Relaxed structures: Fm-3m NaF(100) on Pnma Zr3N4(100)

7 cells of NaF(100) on 2 of Zr3N4(100), with [011] along [010]; the film is strained by +2.0% and −3.9% in the plane and +0.5% along its normal. The learned potential PET-MAD placed the film on the substrate, for up to three pairs of terminations. DFT then relaxed up to 6 Å on each side of the interface, with the rest of the substrate held and the rest of the film rigid, and the same atoms of each slab alone.

The interface (56 F, 80 N, 56 Na and 60 Zr atoms), relaxed in r2SCAN+rVV10:
252
Lattice="3.2794 0 0 0 21.6267 0 0 0 56" pbc="T T F"
N 0.824 2.45 6.898
N 0.824 13.264 6.898
Zr 2.46 3.729 7.165
Zr 2.46 14.542 7.165
N 0.824 5.266 7.872
N 0.824 16.079 7.872
Zr 2.45 0.949 8.105
N 0.811 10.53 8.118
Zr 2.45 11.762 8.105
N 0.811 21.343 8.118
Zr 2.459 6.614 8.746
Zr 2.459 17.428 8.746
N 2.463 2.999 9.142
N 2.463 13.812 9.142
N 0.821 7.79 9.325
N 0.821 18.604 9.325
Zr 0.823 4.029 9.965
Zr 0.823 14.842 9.965
Zr 0.815 9.835 10.067
Zr 0.815 20.648 10.067
N 2.453 0.337 10.194
N 2.453 11.15 10.194
N 2.46 5.618 10.581
N 2.46 16.431 10.581
Zr 0.818 7.105 11.525
Zr 0.818 17.918 11.525
N 2.459 8.489 11.558
N 2.459 19.303 11.558
N 0.822 3.067 11.805
N 0.822 13.881 11.805
Zr 2.461 1.533 11.901
Zr 2.461 12.346 11.901
N 0.82 0.197 12.724
N 0.82 11.01 12.724
Zr 2.46 4.395 13.077
N 0.82 5.709 13.119
Zr 2.46 15.208 13.077
N 0.82 16.522 13.119
Zr 2.46 9.468 13.45
Zr 2.46 20.281 13.45
N 2.46 2.443 14.074
N 2.46 13.256 14.074
N 0.82 8.371 14.174
N 0.82 19.184 14.174
Zr 0.82 1.345 14.799
Zr 0.82 12.159 14.799
N 2.46 5.105 15.129
N 2.46 15.918 15.129
Zr 0.82 6.418 15.171
Zr 0.82 17.232 15.171
N 2.46 10.616 15.525
N 2.46 21.43 15.525
N 2.46 7.728 16.437
Zr 0.82 9.216 16.384
N 2.46 18.541 16.437
Zr 0.82 20.029 16.384
N 0.82 2.321 16.694
Zr 2.46 3.809 16.746
N 0.82 13.134 16.694
Zr 2.46 14.623 16.746
N 0.82 5.21 17.606
N 0.82 16.023 17.606
Zr 2.46 1.012 17.96
N 0.82 10.511 18.002
Zr 2.46 11.825 17.96
N 0.82 21.325 18.002
Zr 2.46 6.752 18.332
Zr 2.46 17.565 18.332
N 2.46 2.964 18.957
N 2.46 13.777 18.957
N 0.82 7.849 19.056
N 0.82 18.663 19.056
Zr 0.82 4.061 19.681
Zr 0.82 14.875 19.681
N 2.46 0.302 20.011
N 2.46 11.116 20.011
Zr 0.82 9.802 20.053
Zr 0.82 20.615 20.053
N 2.46 5.604 20.407
N 2.46 16.417 20.407
Zr 0.82 7.004 21.267
N 2.46 8.492 21.319
Zr 0.82 17.818 21.267
N 2.46 19.306 21.319
Zr 2.46 1.597 21.628
N 0.82 3.086 21.576
Zr 2.46 12.411 21.628
N 0.82 13.899 21.576
N 0.82 0.197 22.488
N 0.82 11.01 22.488
Zr 2.46 4.395 22.842
Zr 2.46 15.208 22.842
N 0.82 5.709 22.884
N 0.82 16.522 22.884
Zr 2.46 9.468 23.214
Zr 2.46 20.281 23.214
N 2.46 2.443 23.839
N 2.46 13.256 23.839
N 0.82 8.371 23.938
N 0.82 19.184 23.938
Zr 0.82 1.345 24.563
Zr 0.82 12.159 24.563
N 2.46 5.105 24.894
Zr 0.82 6.418 24.935
N 2.46 15.918 24.894
Zr 0.82 17.232 24.935
N 2.46 10.616 25.289
N 2.46 21.43 25.289
Zr 0.82 9.244 26.145
Zr 0.819 20.058 26.136
N 2.459 7.728 26.157
N 2.459 18.561 26.188
N 0.82 2.323 26.462
Zr 2.459 3.741 26.482
N 0.82 13.154 26.464
Zr 2.46 14.593 26.501
N 0.819 5.173 27.403
N 0.82 16.037 27.391
N 0.821 10.546 27.762
N 0.82 21.336 27.781
Zr 2.46 1.006 27.873
Zr 2.46 11.857 27.855
Zr 2.459 6.739 28.004
Zr 2.459 17.608 28.089
N 2.459 2.993 28.737
N 0.819 7.845 28.712
N 2.46 13.842 28.738
N 0.819 18.676 28.833
Zr 0.82 15.021 29.346
Zr 0.819 4.14 29.355
Zr 0.821 9.854 29.765
Zr 0.82 20.646 29.802
N 2.46 0.259 29.874
N 2.461 11.091 29.854
N 2.459 5.6 30.084
N 2.459 16.463 30.085
Zr 0.817 7.1 30.77
N 2.458 8.405 30.999
Zr 0.817 17.881 30.967
N 2.458 19.212 31.174
Na 2.459 12.767 31.383
F 0.819 14.34 31.416
F 0.819 3.391 31.556
Na 2.459 1.699 31.662
Na 2.457 4.687 32.528
Na 2.458 15.358 32.645
F 0.818 0.509 32.849
F 0.819 12.017 32.758
F 0.818 6.252 32.861
F 0.818 16.853 32.86
Na 2.458 20.693 32.911
Na 2.458 10.555 32.986
Na 2.458 7.854 33.365
F 0.818 9.195 33.477
Na 0.817 12.587 34.924
F 2.457 14.267 34.85
F 2.457 4.72 34.997
F 2.456 20.271 35.11
Na 0.817 0.263 35.191
Na 0.817 18.658 35.217
Na 0.817 3.197 35.299
Na 0.817 6.269 35.334
Na 0.818 15.754 35.276
F 2.456 1.753 35.367
F 2.457 11.039 35.368
F 2.457 17.218 35.439
F 2.456 7.768 35.526
Na 0.817 9.492 35.547
Na 2.457 14.097 37.543
Na 2.456 20.265 37.547
F 0.817 0.179 37.571
Na 2.456 1.707 37.617
F 0.817 3.285 37.59
Na 2.456 4.795 37.631
F 0.816 6.297 37.627
Na 2.456 11.068 37.614
F 0.817 12.601 37.564
F 0.817 15.626 37.591
Na 2.456 17.194 37.644
F 0.816 18.753 37.601
Na 2.456 7.894 37.7
F 0.817 9.458 37.718
Na 0.817 0.189 39.917
F 2.457 1.733 39.917
Na 0.817 3.278 39.917
F 2.457 4.823 39.917
Na 0.817 6.368 39.917
F 2.457 7.912 39.917
Na 0.817 9.457 39.917
F 2.457 11.002 39.917
Na 0.817 12.547 39.917
F 2.457 14.091 39.917
Na 0.817 15.636 39.917
F 2.457 17.181 39.917
Na 0.817 18.726 39.917
F 2.457 20.27 39.917
F 0.817 0.189 42.202
Na 2.457 1.733 42.202
F 0.817 3.278 42.202
Na 2.457 4.823 42.202
F 0.817 6.368 42.202
Na 2.457 7.912 42.202
F 0.817 9.457 42.202
Na 2.457 11.002 42.202
F 0.817 12.547 42.202
Na 2.457 14.091 42.202
F 0.817 15.636 42.202
Na 2.457 17.181 42.202
F 0.817 18.726 42.202
Na 2.457 20.27 42.202
Na 0.817 0.189 44.487
F 2.457 1.733 44.487
Na 0.817 3.278 44.487
F 2.457 4.823 44.487
Na 0.817 6.368 44.487
F 2.457 7.912 44.487
Na 0.817 9.457 44.487
F 2.457 11.002 44.487
Na 0.817 12.547 44.487
F 2.457 14.091 44.487
Na 0.817 15.636 44.487
F 2.457 17.181 44.487
Na 0.817 18.726 44.487
F 2.457 20.27 44.487
F 0.824 0.193 46.78
Na 2.462 1.737 46.787
F 0.824 3.282 46.78
Na 2.462 4.826 46.787
F 0.824 6.372 46.78
Na 2.462 7.916 46.787
F 0.824 9.461 46.78
Na 2.462 11.005 46.787
F 0.824 12.551 46.78
Na 2.462 14.095 46.787
F 0.824 15.64 46.78
Na 2.462 17.184 46.787
F 0.824 18.73 46.78
Na 2.462 20.274 46.787
Na 0.818 0.186 49.066
F 2.459 1.732 49.103
Na 0.818 3.276 49.066
F 2.459 4.821 49.103
Na 0.818 6.365 49.066
F 2.459 7.911 49.103
Na 0.818 9.455 49.066
F 2.459 11 49.103
Na 0.818 12.544 49.066
F 2.459 14.09 49.103
Na 0.818 15.634 49.066
F 2.459 17.179 49.103
Na 0.818 18.723 49.066
F 2.459 20.269 49.103

The strained slab of Fm-3m NaF(100) alone (56 F and 56 Na atoms), relaxed in r2SCAN+rVV10:
112
Lattice="3.2794 0 0 0 21.6267 0 0 0 30.24" pbc="T T F"
F 0.815 0.176 7.089
Na 2.454 1.72 7.106
F 0.813 3.265 7.091
Na 2.451 4.81 7.107
F 0.812 6.354 7.091
Na 2.454 7.898 7.107
F 0.814 9.443 7.089
Na 2.454 10.986 7.105
F 0.814 12.532 7.088
Na 2.453 14.077 7.104
F 0.814 15.623 7.086
Na 2.454 17.168 7.102
F 0.815 18.713 7.087
Na 2.454 20.257 7.104
Na 0.813 0.176 9.392
F 2.453 1.721 9.397
Na 0.813 3.265 9.391
F 2.452 4.81 9.397
Na 0.81 6.354 9.395
F 2.452 7.899 9.396
Na 0.812 9.443 9.391
F 2.453 10.989 9.395
Na 0.813 12.535 9.391
F 2.453 14.081 9.394
Na 0.813 15.625 9.39
F 2.453 17.17 9.394
Na 0.813 18.715 9.39
F 2.454 20.259 9.394
F 0.814 0.18 11.691
Na 2.452 1.725 11.692
F 0.815 3.269 11.692
Na 2.454 4.813 11.691
F 0.814 6.359 11.691
Na 2.452 7.905 11.692
F 0.814 9.449 11.691
Na 2.454 10.994 11.691
F 0.814 12.539 11.691
Na 2.454 14.085 11.69
F 0.815 15.629 11.69
Na 2.454 17.174 11.69
F 0.815 18.718 11.69
Na 2.454 20.262 11.691
Na 0.816 0.182 13.987
F 2.455 1.727 13.987
Na 0.816 3.272 13.987
F 2.455 4.817 13.987
Na 0.816 6.362 13.987
F 2.455 7.906 13.987
Na 0.816 9.451 13.987
F 2.455 10.996 13.987
Na 0.816 12.541 13.987
F 2.455 14.085 13.987
Na 0.816 15.63 13.987
F 2.455 17.175 13.987
Na 0.816 18.72 13.987
F 2.455 20.264 13.987
F 0.816 0.182 16.271
Na 2.455 1.727 16.271
F 0.816 3.272 16.271
Na 2.455 4.817 16.271
F 0.816 6.362 16.271
Na 2.455 7.906 16.271
F 0.816 9.451 16.271
Na 2.455 10.996 16.271
F 0.816 12.541 16.271
Na 2.455 14.085 16.271
F 0.816 15.63 16.271
Na 2.455 17.175 16.271
F 0.816 18.72 16.271
Na 2.455 20.264 16.271
Na 0.816 0.182 18.556
F 2.455 1.727 18.556
Na 0.816 3.272 18.556
F 2.455 4.817 18.556
Na 0.816 6.362 18.556
F 2.455 7.906 18.556
Na 0.816 9.451 18.556
F 2.455 10.996 18.556
Na 0.816 12.541 18.556
F 2.455 14.085 18.556
Na 0.816 15.63 18.556
F 2.455 17.175 18.556
Na 0.816 18.72 18.556
F 2.455 20.264 18.556
F 0.823 0.187 20.849
F 0.823 3.276 20.849
F 0.823 6.366 20.849
F 0.823 9.455 20.849
F 0.823 12.545 20.849
F 0.823 15.634 20.849
F 0.823 18.724 20.849
Na 2.461 1.731 20.856
Na 2.461 4.82 20.856
Na 2.461 7.91 20.856
Na 2.461 10.999 20.856
Na 2.461 14.089 20.856
Na 2.461 17.178 20.856
Na 2.461 20.268 20.856
Na 0.817 0.18 23.135
Na 0.817 3.27 23.135
Na 0.817 6.359 23.135
Na 0.817 9.449 23.135
Na 0.817 12.538 23.135
Na 0.817 15.628 23.135
Na 0.817 18.717 23.135
F 2.458 1.726 23.173
F 2.458 4.815 23.173
F 2.458 7.905 23.173
F 2.458 10.994 23.173
F 2.458 14.084 23.173
F 2.458 17.173 23.173
F 2.458 20.263 23.173

The interface (56 F, 80 N, 56 Na and 60 Zr atoms), relaxed in r2SCAN+rVV10:
252
Lattice="3.2794 0 0 0 21.6267 0 0 0 56" pbc="T T F"
N 2.455 2.874 7.18
N 2.455 13.687 7.18
Zr 0.815 4.011 7.473
Zr 0.815 14.825 7.473
N 2.459 0.193 7.602
N 2.459 11.006 7.602
N 2.459 5.668 8.112
N 2.459 16.481 8.112
Zr 0.818 9.987 8.184
Zr 0.818 20.8 8.184
Zr 0.816 6.855 8.911
Zr 0.816 17.669 8.911
Zr 2.457 1.744 9.02
N 2.461 8.455 8.952
Zr 2.457 12.557 9.02
N 2.461 19.268 8.952
N 0.817 3.204 9.368
N 0.817 14.018 9.368
N 0.817 0.17 10.051
N 0.817 10.984 10.051
Zr 2.459 4.372 10.571
N 0.819 5.771 10.583
Zr 2.459 15.186 10.571
N 0.819 16.585 10.583
Zr 2.46 9.453 10.94
Zr 2.46 20.266 10.94
N 2.458 2.429 11.514
N 2.458 13.242 11.514
N 0.821 8.397 11.658
N 0.821 19.21 11.658
Zr 0.82 1.345 12.235
Zr 0.82 12.159 12.235
N 2.46 5.105 12.565
Zr 0.82 6.418 12.607
N 2.46 15.918 12.565
Zr 0.82 17.232 12.607
N 2.46 10.616 12.961
N 2.46 21.43 12.961
Zr 0.82 9.216 13.821
Zr 0.82 20.029 13.821
N 2.46 7.728 13.873
N 2.46 18.541 13.873
N 0.82 2.321 14.13
N 0.82 13.134 14.13
Zr 2.46 3.809 14.182
Zr 2.46 14.623 14.182
N 0.82 5.21 15.042
N 0.82 16.023 15.042
Zr 2.46 1.012 15.396
N 0.82 10.511 15.438
Zr 2.46 11.825 15.396
N 0.82 21.325 15.438
Zr 2.46 6.752 15.768
Zr 2.46 17.565 15.768
N 2.46 2.964 16.393
N 2.46 13.777 16.393
N 0.82 7.849 16.492
N 0.82 18.663 16.492
Zr 0.82 4.061 17.117
Zr 0.82 14.875 17.117
N 2.46 0.302 17.448
N 2.46 11.116 17.448
Zr 0.82 9.802 17.489
Zr 0.82 20.615 17.489
N 2.46 5.604 17.843
N 2.46 16.417 17.843
Zr 0.82 7.004 18.703
Zr 0.82 17.818 18.703
N 2.46 8.492 18.755
N 2.46 19.306 18.755
N 0.82 3.086 19.012
N 0.82 13.899 19.012
Zr 2.46 1.597 19.065
Zr 2.46 12.411 19.065
N 0.82 0.197 19.924
N 0.82 11.01 19.924
Zr 2.46 4.395 20.278
N 0.82 5.709 20.32
Zr 2.46 15.208 20.278
N 0.82 16.522 20.32
Zr 2.46 9.468 20.651
Zr 2.46 20.281 20.651
N 2.46 2.443 21.275
N 2.46 13.256 21.275
N 0.82 8.371 21.375
N 0.82 19.184 21.375
Zr 0.82 1.345 21.999
Zr 0.82 12.159 21.999
N 2.46 5.105 22.33
N 2.46 15.918 22.33
Zr 0.82 6.418 22.372
Zr 0.82 17.232 22.372
N 2.46 10.616 22.725
N 2.46 21.43 22.725
N 2.46 7.728 23.637
Zr 0.82 9.216 23.585
N 2.46 18.541 23.637
Zr 0.82 20.029 23.585
N 0.82 2.321 23.895
Zr 2.46 3.809 23.947
N 0.82 13.134 23.895
Zr 2.46 14.623 23.947
N 0.82 5.21 24.807
N 0.82 16.023 24.807
Zr 2.46 1.012 25.16
N 0.82 10.511 25.202
Zr 2.46 11.825 25.16
N 0.82 21.325 25.202
Zr 2.46 6.785 25.559
Zr 2.46 17.586 25.567
N 2.46 13.802 26.149
N 2.46 2.978 26.154
N 0.82 7.871 26.189
N 0.82 18.673 26.22
Zr 0.82 4.061 26.863
Zr 0.82 14.873 26.864
N 2.46 0.328 27.147
Zr 0.82 9.756 27.21
N 2.46 11.16 27.195
Zr 0.82 20.593 27.189
N 2.46 16.386 27.694
N 2.46 5.553 27.758
N 2.46 8.552 28.362
N 2.46 19.416 28.374
Zr 2.46 1.491 28.748
Zr 0.82 7.073 28.736
Zr 0.82 17.968 28.675
N 0.82 3.053 28.803
Zr 2.46 12.238 28.873
N 0.82 13.862 28.91
N 0.82 0.306 29.599
Zr 2.46 4.468 29.711
N 0.82 11.025 29.676
Zr 2.46 15.358 29.703
N 0.82 16.479 30.072
N 0.82 5.536 30.229
Zr 2.46 9.376 30.288
Zr 2.46 20.305 30.268
N 0.82 8.216 30.529
N 0.82 19.165 30.633
F 2.46 3.139 31.634
F 2.46 15.066 31.922
Na 0.821 1.395 31.994
Na 0.822 17.222 32.189
F 2.46 21.4 32.424
Na 0.821 4.703 32.571
Na 0.82 13.775 32.623
Na 0.821 7.52 32.68
F 2.46 9.391 32.66
Na 0.82 10.879 32.795
F 2.46 12.33 32.829
F 2.461 6.047 33.008
Na 0.821 19.792 32.97
F 2.461 18.333 33.132
F 0.821 1.546 34.678
Na 2.461 21.621 34.901
Na 2.461 3.038 35.017
F 0.821 4.513 35.039
Na 2.461 9.236 35.019
F 0.821 13.932 34.965
Na 2.461 6.135 35.128
F 0.821 7.704 35.086
F 0.821 10.798 35.077
Na 2.461 12.357 35.068
Na 2.461 15.476 35.066
F 0.821 20.112 35.145
F 0.821 16.923 35.218
Na 2.461 18.452 35.234
F 2.461 0.019 37.311
Na 0.821 1.509 37.344
F 2.461 3.031 37.318
Na 0.822 13.885 37.349
Na 0.821 4.595 37.357
F 2.461 6.128 37.388
Na 0.821 7.707 37.365
F 2.461 9.241 37.369
Na 0.821 10.784 37.359
F 2.461 12.343 37.354
F 2.461 15.405 37.391
Na 0.821 16.952 37.426
F 2.461 18.53 37.448
Na 0.821 20.076 37.382
F 0.822 1.518 39.669
Na 2.461 3.063 39.669
F 0.822 4.608 39.669
Na 2.461 6.152 39.669
F 0.822 7.697 39.669
Na 2.461 9.242 39.669
F 0.822 10.787 39.669
Na 2.461 12.331 39.669
F 0.822 13.876 39.669
Na 2.461 15.421 39.669
F 0.822 16.966 39.669
Na 2.461 18.511 39.669
F 0.822 20.055 39.669
Na 2.461 21.6 39.669
Na 0.822 1.518 41.953
F 2.461 3.063 41.953
Na 0.822 4.608 41.953
F 2.461 6.152 41.953
Na 0.822 7.697 41.953
F 2.461 9.242 41.953
Na 0.822 10.787 41.953
F 2.461 12.331 41.953
Na 0.822 13.876 41.953
F 2.461 15.421 41.953
Na 0.822 16.966 41.953
F 2.461 18.511 41.953
Na 0.822 20.055 41.953
F 2.461 21.6 41.953
F 0.822 1.518 44.238
Na 2.461 3.063 44.238
F 0.822 4.608 44.238
Na 2.461 6.152 44.238
F 0.822 7.697 44.238
Na 2.461 9.242 44.238
F 0.822 10.787 44.238
Na 2.461 12.331 44.238
F 0.822 13.876 44.238
Na 2.461 15.421 44.238
F 0.822 16.966 44.238
Na 2.461 18.511 44.238
F 0.822 20.055 44.238
Na 2.461 21.6 44.238
Na 0.827 1.522 46.538
F 2.468 3.067 46.531
Na 0.827 4.611 46.538
F 2.468 6.157 46.531
Na 0.827 7.701 46.538
F 2.468 9.246 46.531
Na 0.827 10.79 46.538
F 2.468 12.336 46.531
Na 0.827 13.88 46.538
F 2.468 15.425 46.531
Na 0.827 16.969 46.538
F 2.468 18.515 46.531
Na 0.827 20.059 46.538
F 2.468 21.604 46.531
Na 2.462 3.06 48.817
Na 2.462 6.15 48.817
Na 2.462 9.239 48.817
Na 2.462 12.329 48.817
Na 2.462 15.419 48.817
Na 2.462 18.508 48.817
Na 2.462 21.598 48.817
F 0.824 1.516 48.855
F 0.824 4.606 48.855
F 0.824 7.696 48.855
F 0.824 10.785 48.855
F 0.824 13.875 48.855
F 0.824 16.964 48.855
F 0.824 20.054 48.855

The interface (56 F, 80 N, 56 Na and 60 Zr atoms), relaxed in r2SCAN+rVV10:
252
Lattice="3.2794 0 0 0 21.6267 0 0 0 56" pbc="T T F"
N 2.456 7.894 6.554
N 2.456 18.707 6.554
Zr 0.817 8.92 7.025
Zr 0.817 19.733 7.025
N 0.836 0.218 7.406
N 0.836 11.032 7.406
N 0.819 5.283 7.981
N 0.819 16.097 7.981
Zr 2.474 1.109 8.226
Zr 2.458 6.509 8.227
Zr 2.474 11.922 8.226
Zr 2.458 17.323 8.227
N 0.817 8.097 8.965
N 0.817 18.91 8.965
N 2.455 2.812 9.314
N 2.455 13.626 9.314
Zr 0.815 4.086 9.657
Zr 0.815 14.899 9.657
N 2.468 0.166 10.03
N 2.468 10.979 10.03
Zr 0.829 9.7 10.319
Zr 0.829 20.514 10.319
N 2.457 5.658 10.46
N 2.457 16.471 10.46
Zr 0.816 6.895 11.296
Zr 0.816 17.709 11.296
N 2.458 8.456 11.405
N 2.458 19.269 11.405
Zr 2.46 1.676 11.638
Zr 2.46 12.489 11.638
N 0.819 3.135 11.703
N 0.819 13.949 11.703
N 0.82 0.197 12.555
N 0.82 11.01 12.555
Zr 2.46 4.395 12.909
Zr 2.46 15.208 12.909
N 0.82 5.709 12.95
N 0.82 16.522 12.95
Zr 2.46 9.468 13.281
Zr 2.46 20.281 13.281
N 2.46 2.443 13.906
N 2.46 13.256 13.906
N 0.82 8.371 14.005
N 0.82 19.184 14.005
Zr 0.82 1.345 14.63
Zr 0.82 12.159 14.63
N 2.46 5.105 14.96
Zr 0.82 6.418 15.002
N 2.46 15.918 14.96
Zr 0.82 17.232 15.002
N 2.46 10.616 15.356
N 2.46 21.43 15.356
Zr 0.82 9.216 16.215
Zr 0.82 20.029 16.215
N 2.46 7.728 16.268
N 2.46 18.541 16.268
N 0.82 2.321 16.525
N 0.82 13.134 16.525
Zr 2.46 3.809 16.577
Zr 2.46 14.623 16.577
N 0.82 5.21 17.437
N 0.82 16.023 17.437
Zr 2.46 1.012 17.791
N 0.82 10.511 17.833
Zr 2.46 11.825 17.791
N 0.82 21.325 17.833
Zr 2.46 6.752 18.163
Zr 2.46 17.565 18.163
N 2.46 2.964 18.788
N 2.46 13.777 18.788
N 0.82 7.849 18.887
N 0.82 18.663 18.887
Zr 0.82 4.061 19.512
Zr 0.82 14.875 19.512
N 2.46 0.302 19.843
N 2.46 11.116 19.843
Zr 0.82 9.802 19.884
Zr 0.82 20.615 19.884
N 2.46 5.604 20.238
N 2.46 16.417 20.238
Zr 0.82 7.004 21.098
Zr 0.82 17.818 21.098
N 2.46 8.492 21.15
N 2.46 19.306 21.15
N 0.82 3.086 21.407
N 0.82 13.899 21.407
Zr 2.46 1.597 21.46
Zr 2.46 12.411 21.46
N 0.82 0.197 22.319
N 0.82 11.01 22.319
Zr 2.46 4.395 22.673
N 0.82 5.709 22.715
Zr 2.46 15.208 22.673
N 0.82 16.522 22.715
Zr 2.46 9.468 23.045
Zr 2.46 20.281 23.045
N 2.46 2.443 23.67
N 2.46 13.256 23.67
N 0.82 8.371 23.77
N 0.82 19.184 23.77
Zr 0.82 1.345 24.394
Zr 0.82 12.159 24.394
N 2.46 5.105 24.725
N 2.46 15.918 24.725
Zr 0.82 6.418 24.767
Zr 0.82 17.232 24.767
N 2.46 10.616 25.12
N 2.46 21.43 25.12
N 2.461 7.706 26.039
Zr 0.821 9.156 26.033
N 2.461 18.51 25.953
Zr 0.82 19.96 26.038
N 0.821 2.358 26.277
N 0.821 13.147 26.28
Zr 2.461 14.706 26.338
Zr 2.463 3.924 26.368
N 0.822 5.138 27.213
N 0.822 15.969 27.152
Zr 2.452 1.112 27.377
Zr 2.456 11.928 27.416
N 0.816 10.621 27.649
N 0.812 21.459 27.636
Zr 2.463 17.539 27.975
Zr 2.463 6.702 28.123
N 0.824 18.788 28.322
N 0.824 7.928 28.576
N 2.462 13.526 28.718
N 2.464 2.601 28.79
Zr 0.823 15.117 29.384
Zr 0.805 20.477 29.414
Zr 0.824 4.155 29.459
Zr 0.813 9.733 29.481
N 2.464 5.39 29.72
N 2.463 16.345 29.653
N 2.451 10.663 30.282
N 2.442 21.271 30.319
Zr 2.465 1.743 30.794
Zr 2.463 12.757 30.754
N 0.825 13.851 31.086
N 0.827 2.838 31.176
F 2.478 0.843 32.932
F 2.47 12.591 33.044
Na 0.835 5.169 33.126
Na 0.845 17.553 33.132
Na 0.848 20.723 33.095
F 2.488 19.185 33.194
Na 0.84 14.539 33.291
F 2.475 6.688 33.391
Na 0.836 8.135 33.44
Na 0.834 11.098 33.409
F 2.482 16.031 33.42
F 2.475 9.661 33.461
Na 0.834 2.369 33.558
F 2.474 3.752 33.645
Na 2.481 19.119 35.507
F 0.841 20.716 35.47
F 0.837 11.363 35.648
Na 2.477 12.889 35.645
F 0.839 14.417 35.589
Na 2.48 16.041 35.627
F 0.841 17.594 35.61
Na 2.479 0.588 35.686
F 0.838 2.081 35.744
Na 2.477 6.688 35.663
F 0.838 8.263 35.724
Na 2.478 9.767 35.722
Na 2.477 3.721 35.798
F 0.837 5.206 35.792
F 2.478 12.932 37.947
Na 0.838 14.476 37.942
F 2.478 16.02 37.938
Na 0.838 17.578 37.918
F 2.479 19.124 37.902
Na 0.839 20.644 37.929
F 2.479 0.546 37.962
Na 0.839 2.114 38.006
F 2.478 3.643 38.034
Na 0.838 5.219 38.012
F 2.479 6.754 38.009
Na 0.839 8.274 37.984
F 2.478 9.849 37.986
Na 0.838 11.377 37.973
Na 2.479 0.573 40.268
F 0.839 2.118 40.268
Na 2.479 3.663 40.268
F 0.839 5.208 40.268
Na 2.479 6.753 40.268
F 0.839 8.297 40.268
Na 2.479 9.842 40.268
F 0.839 11.387 40.268
Na 2.479 12.932 40.268
F 0.839 14.476 40.268
Na 2.479 16.021 40.268
F 0.839 17.566 40.268
Na 2.479 19.111 40.268
F 0.839 20.655 40.268
F 2.479 0.573 42.553
Na 0.839 2.118 42.553
F 2.479 3.663 42.553
Na 0.839 5.208 42.553
F 2.479 6.753 42.553
Na 0.839 8.297 42.553
F 2.479 9.842 42.553
Na 0.839 11.387 42.553
F 2.479 12.932 42.553
Na 0.839 14.476 42.553
F 2.479 16.021 42.553
Na 0.839 17.566 42.553
F 2.479 19.111 42.553
Na 0.839 20.655 42.553
Na 2.479 0.573 44.838
F 0.839 2.118 44.838
Na 2.479 3.663 44.838
F 0.839 5.208 44.838
Na 2.479 6.753 44.838
F 0.839 8.297 44.838
Na 2.479 9.842 44.838
F 0.839 11.387 44.838
Na 2.479 12.932 44.838
F 0.839 14.476 44.838
Na 2.479 16.021 44.838
F 0.839 17.566 44.838
Na 2.479 19.111 44.838
F 0.839 20.655 44.838
F 2.486 0.578 47.131
Na 0.844 2.122 47.138
F 2.486 3.667 47.131
Na 0.844 5.211 47.138
F 2.486 6.757 47.131
Na 0.844 8.301 47.138
F 2.486 9.846 47.131
Na 0.844 11.39 47.138
F 2.486 12.936 47.131
Na 0.844 14.48 47.138
F 2.486 16.025 47.131
Na 0.844 17.569 47.138
F 2.486 19.115 47.131
Na 0.844 20.659 47.138
Na 2.48 0.571 49.417
Na 2.48 3.66 49.417
Na 2.48 6.75 49.417
Na 2.48 9.84 49.417
Na 2.48 12.929 49.417
Na 2.48 16.019 49.417
Na 2.48 19.108 49.417
F 0.841 2.117 49.454
F 0.841 5.206 49.454
F 0.841 8.296 49.454
F 0.841 11.385 49.454
F 0.841 14.475 49.454
F 0.841 17.564 49.454
F 0.841 20.654 49.454
